Relaxed surfaces of CdTiN2 (Pna21)

Miller indices refer to the conventional cell with roughly a = 5.9 Å, b = 7.0 Å, c = 5.4 Å. A slab's termination, or an adsorbate's site, needn't be the most stable one. Unless it was free, the lattice is the bulk crystal's, which may come from another functional.

A (100) slab (8 Cd, 16 N and 8 Ti atoms), relaxed in r2SCAN:
32
Lattice="5.5046 0 0 0 6.9135 0 0 0 24.7217" pbc="T T F"
N 5.037 4.504 7.477
Ti 2.799 0.864 7.611
N 4.584 0.679 7.655
Cd 2.911 4.362 7.747
N 1.94 6.257 8.247
Cd 5.496 2.579 8.39
Ti 5.483 6.014 8.375
N 2.258 2.392 8.577
N 5.021 5.865 10.289
Cd 2.756 6.082 10.435
Ti 2.76 2.576 10.478
N 4.654 2.773 10.584
N 1.923 4.129 11.184
Ti 0 4.324 11.308
Cd 5.493 0.849 11.4
N 2.263 1.058 11.542
N 5.015 4.515 13.179
Cd 2.74 4.306 13.322
Ti 2.752 0.867 13.414
N 4.676 0.672 13.538
N 1.902 6.23 14.138
Ti 0.008 6.033 14.244
Cd 0.004 2.625 14.287
N 2.269 2.408 14.433
N 5.01 5.849 16.144
Ti 2.731 2.558 16.347
Cd 2.743 6.036 16.332
N 4.692 2.801 16.475
Cd 0.158 0.905 16.975
N 1.832 4.136 17.066
Ti 0.046 4.32 17.111
N 2.285 1.047 17.244

A (110) slab (12 Cd, 24 N and 12 Ti atoms), relaxed in r2SCAN with the first 16 atoms held:
48
Lattice="5.5046 0 0 0 9.0577 0 0 0 27.3723" pbc="T T F"
N 2.274 1.603 11.817
Cd 0.001 1.37 11.869
N 5.026 8.243 12.234
Cd 2.754 8.477 12.181
Cd 0.001 4.608 12.961
N 2.274 4.518 13.183
Ti 2.766 2.663 13.361
N 4.674 2.602 13.59
Ti 0.014 7.761 14.034
N 1.922 7.526 14.056
Ti 2.766 5.866 14.483
N 4.674 6.101 14.461
N 1.922 1.967 14.928
Ti 0.014 1.906 15.156
N 5.026 0.052 15.334
Cd 2.754 9.019 15.556
N 2.278 6.856 7.425
Cd 0.181 6.468 7.526
Cd 2.879 4.814 7.823
N 4.996 4.458 7.858
Cd 0.126 0.736 8.726
N 2.283 0.716 8.745
Ti 2.79 7.93 8.842
N 4.725 7.822 9.091
Ti 0.024 3.945 9.529
N 1.955 3.733 9.552
Ti 2.782 2.056 9.953
N 4.688 2.26 9.997
N 1.936 7.236 10.492
Ti 0.044 7.143 10.682
N 5.045 5.306 10.905
Cd 2.773 5.229 11.024
Cd 5.493 5.151 16.299
N 2.269 5.385 16.34
Cd 2.755 3.188 16.579
N 5.03 2.968 16.744
Cd 5.466 8.412 17.425
N 2.237 8.324 17.654
Ti 2.72 6.462 17.844
N 4.633 6.409 18.091
Ti 5.464 2.475 18.535
N 1.894 2.222 18.602
Ti 2.779 0.59 18.862
N 4.583 0.826 18.899
N 1.835 5.803 19.418
Ti 0 5.632 19.55
Cd 2.819 3.889 19.692
N 4.993 3.874 19.772

A (010) slab (8 Cd, 16 N and 8 Ti atoms), relaxed in r2SCAN:
32
Lattice="5.5046 0 0 0 5.8519 0 0 0 27.1855" pbc="T T F"
N 2.304 3.597 7.422
Ti 2.781 5.313 7.588
Cd 0.157 3.592 7.769
N 4.628 5.525 7.752
N 1.888 0.308 9.045
Cd 2.77 2.389 9.227
Ti 5.485 0.446 9.262
N 5.015 2.31 9.477
N 5.02 5.224 10.802
Ti 0.005 3.363 11.019
Cd 2.737 5.33 10.999
N 1.912 3.222 11.193
N 4.661 2.612 12.551
Cd 5.497 0.504 12.703
Ti 2.751 2.475 12.736
N 2.265 0.608 12.911
N 2.265 3.534 14.274
Ti 2.751 5.401 14.449
Cd 5.497 3.43 14.482
N 4.661 5.538 14.634
N 1.912 0.296 15.993
Ti 0.005 0.437 16.166
Cd 2.737 2.404 16.186
N 5.02 2.298 16.383
N 5.015 5.236 17.709
Ti 5.485 3.372 17.923
Cd 2.77 5.315 17.959
N 1.888 3.234 18.141
Cd 0.157 0.666 19.417
N 4.628 2.599 19.434
Ti 2.781 2.387 19.597
N 2.304 0.671 19.763

A (120) slab (16 Cd, 32 N and 16 Ti atoms), relaxed in r2SCAN:
64
Lattice="5.5046 0 0 0 13.5933 0 0 0 25.1329" pbc="T T F"
N 1.81 13.538 7.448
N 2.299 3.647 7.571
Ti 0.081 13.545 7.65
N 1.829 9.939 7.701
Ti 0.048 10.147 7.667
Cd 0.202 3.405 7.87
N 2.285 6.836 7.887
Cd 0.143 6.81 7.977
N 4.991 11.826 8.32
Cd 2.761 1.691 8.436
N 4.678 8.725 8.493
Cd 2.714 11.844 8.522
Ti 2.773 5.087 8.589
Ti 2.731 8.487 8.6
N 5.014 1.446 8.68
N 4.703 5.086 8.89
N 1.897 4.963 10.357
N 2.27 8.625 10.48
N 1.902 1.349 10.628
Ti 0.004 1.57 10.566
Ti 0.023 4.961 10.623
Cd 5.498 11.851 10.601
Cd 0.005 8.437 10.682
N 2.257 11.809 10.779
N 5.023 3.254 11.366
N 4.656 0.135 11.487
Cd 2.741 3.251 11.535
Cd 2.74 6.67 11.541
Ti 2.75 10.133 11.577
Ti 2.742 13.52 11.565
N 5.011 6.5 11.704
N 4.657 10.163 11.832
N 1.904 9.991 13.301
N 2.259 0.061 13.429
Cd 5.493 3.31 13.598
N 1.904 6.426 13.646
Ti 5.494 6.634 13.568
Ti 5.503 10.021 13.555
Cd 5.492 13.484 13.592
N 2.271 3.307 13.767
N 5.009 8.345 14.354
Ti 2.776 1.599 14.51
N 4.654 5.212 14.505
Cd 2.746 8.303 14.532
Cd 2.757 11.717 14.451
Ti 2.757 4.99 14.567
N 5.022 11.529 14.653
N 4.649 1.598 14.776
N 1.951 1.475 16.243
Ti 0.021 1.474 16.544
N 2.262 5.114 16.453
Ti 5.484 11.667 16.533
Cd 5.466 8.31 16.611
N 1.925 11.429 16.64
Cd 0.009 4.87 16.697
N 2.239 8.328 16.813
Cd 2.896 13.344 17.156
N 5.037 13.318 17.246
Cd 2.955 3.156 17.263
N 4.582 10.215 17.432
Ti 2.833 6.61 17.483
Ti 2.8 10.007 17.466
N 5.051 2.913 17.562
N 4.562 6.617 17.685

A (320) slab (28 Cd, 56 N and 28 Ti atoms), relaxed in r2SCAN with the first 54 atoms held:
112
Lattice="5.5046 0 0 0 23.815 0 0 0 26.6461" pbc="T T F"
N 1.922 16.959 10.748
N 5.026 3.087 10.791
Cd 2.754 3.327 10.783
Cd 0.001 5.301 10.843
N 2.274 5.541 10.835
Cd 2.754 9.248 10.802
Ti 0.014 11.233 10.774
Ti 0.014 17.194 10.77
Cd 0.001 23.195 10.824
Ti 2.766 15.248 10.856
N 4.674 15.484 10.878
Ti 2.766 21.21 10.852
N 2.274 23.065 11.025
N 4.674 21.107 11.065
N 5.026 18.275 12.3
N 1.922 20.233 12.26
N 1.922 2.041 12.446
Ti 0.014 2.276 12.469
Cd 0.001 8.277 12.523
N 5.026 11.984 12.49
Cd 2.754 12.223 12.482
Cd 0.001 14.198 12.541
N 2.274 14.438 12.534
Cd 2.754 18.144 12.501
Ti 0.014 20.13 12.473
Ti 2.766 0.33 12.555
N 4.674 0.566 12.577
Ti 2.766 6.292 12.551
N 2.274 8.147 12.724
N 4.674 6.189 12.764
N 5.026 3.357 13.999
N 1.922 5.315 13.959
N 1.922 10.938 14.145
Cd 2.754 3.226 14.2
Ti 0.014 5.212 14.172
Ti 0.014 11.173 14.167
Ti 2.766 15.189 14.249
Cd 0.001 17.174 14.222
N 5.026 20.881 14.189
Cd 2.754 21.12 14.181
Cd 0.001 23.095 14.24
N 2.274 23.335 14.232
Ti 2.766 9.227 14.254
N 4.674 9.463 14.276
N 2.274 17.044 14.423
N 4.674 15.086 14.462
N 5.026 12.254 15.697
N 1.922 14.212 15.658
N 1.922 19.835 15.844
N 5.026 5.963 15.888
Cd 2.754 6.202 15.88
Cd 2.754 12.123 15.898
Ti 0.014 14.109 15.871
Ti 0.014 20.07 15.866
N 1.808 22.898 7.371
Ti 2.776 3.432 7.516
N 5.026 9.076 7.491
N 2.269 11.579 7.497
Ti 2.732 21.285 7.546
N 4.566 21.547 7.493
Ti 5.483 23.142 7.501
N 2.263 5.15 7.624
Cd 2.924 9.531 7.582
Cd 0.185 11.142 7.575
N 4.623 3.272 7.661
Cd 0.082 5.289 7.661
N 1.887 2.396 8.83
N 4.985 0.457 8.905
N 1.975 8.015 9.012
Ti 0.021 8.297 9.04
Cd 2.709 0.322 9.08
Ti 5.483 2.335 9.071
Ti 2.773 6.349 9.121
Ti 2.766 12.349 9.111
Cd 5.488 20.12 9.109
N 2.281 20.448 9.101
N 4.667 6.515 9.165
N 5.041 18.042 9.155
N 4.701 12.195 9.331
Cd 2.923 18.128 9.268
Cd 0.117 14.184 9.374
N 2.272 14.186 9.384
N 5.027 9.358 10.619
N 1.913 11.322 10.573
Cd 5.466 2.28 15.938
Cd 0.002 8.237 15.946
N 2.274 8.378 15.947
Ti 2.729 0.267 15.953
Ti 2.788 18.081 16.002
N 4.736 18.399 16.012
N 2.234 2.14 16.117
N 4.636 0.196 16.189
Cd 2.82 21.109 17.329
Cd 2.929 15.212 17.434
N 5.009 21.26 17.371
N 1.869 23.135 17.364
Cd 0.096 11.146 17.484
N 5.034 14.82 17.521
Cd 0.174 16.882 17.451
N 2.289 17.29 17.55
Ti 0.018 22.974 17.498
Ti 2.761 3.221 17.562
N 4.557 3.441 17.642
N 1.877 4.853 17.629
Ti 5.443 5.151 17.576
Ti 2.707 9.261 17.681
N 2.24 10.971 17.71
N 4.683 9.137 17.95
N 4.965 6.268 19.027
Cd 2.798 6.374 18.975
N 1.795 8.246 19.142
Ti 5.496 8.069 19.208

A (210) slab (16 Cd, 32 N and 16 Ti atoms), relaxed in r2SCAN with the first 25 atoms held:
64
Lattice="5.5046 0 0 0 15.0144 0 0 0 24.9426" pbc="T T F"
Ti 2.766 11.557 10.715
N 4.674 11.43 10.915
Cd 0.001 13.532 10.912
N 2.274 13.38 11.097
N 5.026 2.205 11.299
Cd 2.754 2.444 11.318
Cd 0.001 4.399 11.6
N 2.274 4.638 11.62
N 5.026 8.477 11.821
Cd 2.754 8.324 12.006
N 1.922 10.426 12.003
Ti 0.014 10.3 12.203
Ti 2.766 14.281 12.739
N 1.922 0.978 12.825
N 4.674 14.512 12.788
Ti 0.014 1.21 12.874
Ti 2.766 5.19 13.409
N 4.674 5.064 13.609
Cd 0.001 7.166 13.606
N 2.274 7.013 13.791
N 5.026 10.852 13.993
Cd 2.754 11.091 14.013
Cd 0.001 13.047 14.295
N 2.274 13.285 14.314
N 5.026 2.11 14.516
Ti 2.724 12.045 7.437
N 4.559 12.286 7.385
N 1.804 13.661 7.444
Ti 5.476 13.878 7.599
Ti 2.761 2.928 8.101
N 4.602 2.746 8.211
N 2.246 4.639 8.406
Cd 0.065 4.714 8.482
N 5.027 8.631 8.652
Cd 2.898 8.771 8.838
Cd 5.475 10.728 8.867
N 2.265 10.993 8.868
N 4.976 14.821 9.117
N 1.872 1.745 9.255
Cd 2.701 14.677 9.328
Ti 5.469 1.653 9.525
Ti 2.75 5.617 10.039
N 4.64 5.857 10.057
N 1.916 7.322 10.104
Ti 5.496 7.62 10.13
N 1.966 4.079 14.712
Cd 2.783 2.003 14.8
Ti 0.041 3.945 14.95
Ti 2.774 7.915 15.488
N 4.717 8.155 15.514
N 1.92 9.672 15.544
Ti 0.021 9.859 15.614
Cd 0.105 0.748 16.167
Ti 2.722 13.92 16.157
N 2.246 0.623 16.385
N 4.682 13.762 16.363
N 5.058 4.481 16.634
Cd 2.954 4.899 16.611
Cd 0.144 6.568 16.806
N 2.264 6.92 16.923
Cd 2.826 10.835 17.161
N 5.008 10.839 17.191
Ti 0.021 12.575 17.543
N 1.83 12.744 17.456

A (110) slab (24 Cd, 48 N and 24 Ti atoms), relaxed in r2SCAN:
96
Lattice="5.5046 0 0 0 18.1154 0 0 0 28.5172" pbc="T T F"
N 2.287 15.946 7.407
Cd 0.209 15.487 7.542
N 5.02 13.471 7.851
Cd 2.919 13.922 7.853
N 2.261 9.668 8.748
Cd 0.122 0.664 8.813
N 2.269 0.771 8.762
Cd 0.075 9.747 8.797
Ti 2.767 16.988 8.829
Ti 2.765 7.943 8.961
N 4.608 7.781 9.109
N 4.698 16.856 9.088
Ti 0.015 12.989 9.52
N 1.824 3.786 9.59
N 1.965 12.741 9.55
Ti 0.032 3.974 9.672
N 4.677 2.353 9.93
Ti 2.722 2.093 9.96
Ti 2.766 11.112 9.982
N 4.662 11.285 10
N 1.885 7.202 10.443
N 1.906 16.272 10.458
Ti 5.478 7.149 10.699
Ti 0.016 16.181 10.689
N 5.007 5.294 10.922
N 5.021 14.342 10.879
Cd 2.729 5.194 11.078
Cd 2.745 14.276 11.062
N 2.267 1.619 11.791
N 2.259 10.656 11.816
Cd 0 1.335 11.907
Cd 5.499 10.469 11.926
Cd 2.734 17.504 12.136
N 5.013 8.224 12.216
Cd 2.738 8.5 12.173
N 5.009 17.294 12.229
Cd 0.006 4.583 13.035
Cd 5.492 13.687 12.962
N 2.272 4.527 13.189
N 2.263 13.567 13.186
Ti 2.754 2.649 13.34
Ti 2.747 11.732 13.356
N 4.658 2.592 13.578
N 4.653 11.669 13.619
N 1.915 7.521 14.035
Ti 0.007 7.759 14.03
N 1.901 16.582 14.046
Ti 5.499 16.816 14.03
Ti 2.759 5.868 14.487
N 4.667 6.106 14.482
Ti 2.746 14.926 14.487
N 4.653 15.161 14.471
N 1.901 1.958 14.898
N 1.906 11.035 14.94
Ti 5.5 1.895 15.161
Ti 0.001 10.978 15.177
N 5.015 0.06 15.332
N 5.025 9.1 15.328
Cd 2.759 9.044 15.482
Cd 2.74 18.056 15.555
Cd 5.49 5.127 16.344
N 2.26 5.403 16.301
N 2.257 14.448 16.288
Cd 5.487 14.238 16.381
Cd 2.746 3.158 16.592
Cd 2.753 12.292 16.61
N 5.011 2.971 16.701
N 5.019 12.008 16.726
Cd 5.481 8.433 17.439
Cd 5.497 17.466 17.456
N 2.255 8.333 17.595
N 2.269 17.4 17.638
Ti 2.726 6.478 17.818
Ti 2.768 15.562 17.829
N 4.638 6.424 18.074
N 4.658 15.47 18.06
N 1.91 2.342 18.517
Ti 0.013 2.515 18.535
N 1.925 11.274 18.587
Ti 5.474 11.534 18.557
Ti 2.784 9.653 18.845
N 4.577 9.841 18.927
Ti 2.768 0.638 18.997
N 4.718 0.886 18.967
N 1.856 5.846 19.408
N 1.946 14.886 19.429
Ti 0.013 5.684 19.556
Cd 2.827 3.88 19.72
Cd 2.875 12.963 19.704
Ti 0.015 14.755 19.689
N 5.013 3.959 19.769
N 5.021 12.856 19.755
N 2.267 0.156 20.666
Cd 0.167 17.82 20.664
Cd 2.961 16.256 20.975
N 5.039 15.796 21.11

A (210) slab (32 Cd, 64 N and 32 Ti atoms), relaxed in r2SCAN:
128
Lattice="5.5046 0 0 0 30.0288 0 0 0 25.6128" pbc="T T F"
Ti 2.725 27.053 7.425
N 4.559 27.296 7.374
N 1.811 28.666 7.44
Ti 5.481 28.89 7.601
N 4.646 2.687 8.119
Ti 2.796 2.911 8.063
Ti 2.747 17.908 8.091
N 4.554 17.732 8.161
N 2.284 4.611 8.355
Cd 0.096 4.677 8.456
Cd 0.042 19.623 8.515
N 2.225 19.65 8.468
N 5.013 23.619 8.649
N 5.056 8.606 8.681
Cd 2.946 9 8.829
Cd 2.885 23.768 8.846
Cd 5.467 25.717 8.82
N 2.253 25.991 8.844
N 2.331 11.085 9.027
Cd 0.235 10.616 9.054
N 5.01 29.77 9.14
N 1.909 1.736 9.234
N 1.912 16.702 9.239
N 4.987 14.847 9.273
Cd 2.72 29.701 9.344
Ti 5.501 1.628 9.464
Cd 2.845 14.688 9.486
Ti 5.451 16.558 9.479
Ti 2.79 5.653 9.963
N 4.688 5.825 10.018
N 1.992 7.344 10.044
Ti 2.742 20.617 10.044
Ti 0.043 7.6 10.104
N 4.641 20.849 10.093
N 1.91 22.335 10.135
Ti 5.49 22.601 10.113
Ti 2.798 11.564 10.727
Ti 2.749 26.56 10.699
Cd 0.024 13.476 10.883
N 4.64 26.424 10.857
N 4.723 11.41 10.959
Cd 0.001 28.481 11.008
N 2.264 28.366 11.069
N 5.025 2.212 11.191
N 2.27 13.421 11.199
N 5.003 17.222 11.315
Cd 2.725 17.443 11.276
Cd 2.749 2.509 11.352
Cd 0.019 4.471 11.644
N 2.283 4.669 11.552
Cd 5.478 19.396 11.656
N 2.256 19.649 11.66
N 5.054 8.459 11.818
N 4.997 23.493 11.808
N 1.904 25.424 11.948
Cd 2.777 8.289 11.991
N 1.935 10.391 12.027
Cd 2.733 23.309 12.042
Ti 0.034 10.262 12.233
Ti 5.485 25.298 12.174
Ti 2.749 29.299 12.749
N 1.919 0.971 12.751
Ti 0.013 1.212 12.808
Ti 2.765 14.279 12.805
N 1.912 16.007 12.831
N 4.664 29.512 12.781
N 4.671 14.519 12.862
Ti 5.502 16.22 12.863
Ti 2.786 5.229 13.38
Ti 2.732 20.221 13.439
N 4.687 5.099 13.586
Cd 0.025 7.201 13.621
Cd 5.486 22.21 13.571
N 4.656 20.095 13.665
N 2.301 7.031 13.795
N 2.244 22.026 13.805
Cd 2.772 11.019 13.969
N 5.008 25.87 13.952
Cd 2.725 26.123 13.956
N 5.035 10.821 14.061
Cd 5.501 12.981 14.26
Cd 5.477 28.076 14.337
N 2.251 28.297 14.298
N 5.022 2.07 14.414
N 2.273 13.278 14.422
N 5.016 17.153 14.544
Cd 2.753 17.038 14.605
Cd 2.776 2.014 14.73
N 1.97 4.08 14.654
N 1.888 19.095 14.756
Ti 0.045 3.926 14.886
Ti 5.502 18.958 14.914
Ti 2.795 7.89 15.509
Ti 2.737 22.918 15.5
N 4.663 23.184 15.478
N 1.888 24.67 15.519
N 4.744 8.146 15.569
N 1.935 9.665 15.595
Ti 0.038 9.837 15.65
Ti 5.494 24.902 15.568
Cd 0.092 0.802 16.127
Ti 2.749 13.862 16.149
Ti 2.699 28.961 16.134
N 2.235 0.643 16.339
Cd 5.472 15.818 16.269
N 4.661 13.754 16.378
N 4.664 28.817 16.374
N 2.258 15.749 16.473
N 5.083 4.405 16.586
Cd 2.987 4.874 16.559
Cd 0.194 6.49 16.784
N 5.005 19.528 16.769
Cd 2.714 19.802 16.793
Cd 0.133 21.751 16.767
N 2.303 6.884 16.932
N 2.261 21.9 16.964
Cd 2.794 25.896 17.097
N 4.977 25.869 17.145
Cd 2.849 10.813 17.157
N 5.036 10.879 17.258
N 1.893 12.803 17.493
Ti 5.499 27.611 17.522
N 1.802 27.787 17.452
Ti 0.044 12.579 17.55
Ti 2.729 16.629 18.012
N 4.563 16.852 18.173
N 1.807 18.223 18.239
Ti 5.477 18.466 18.188
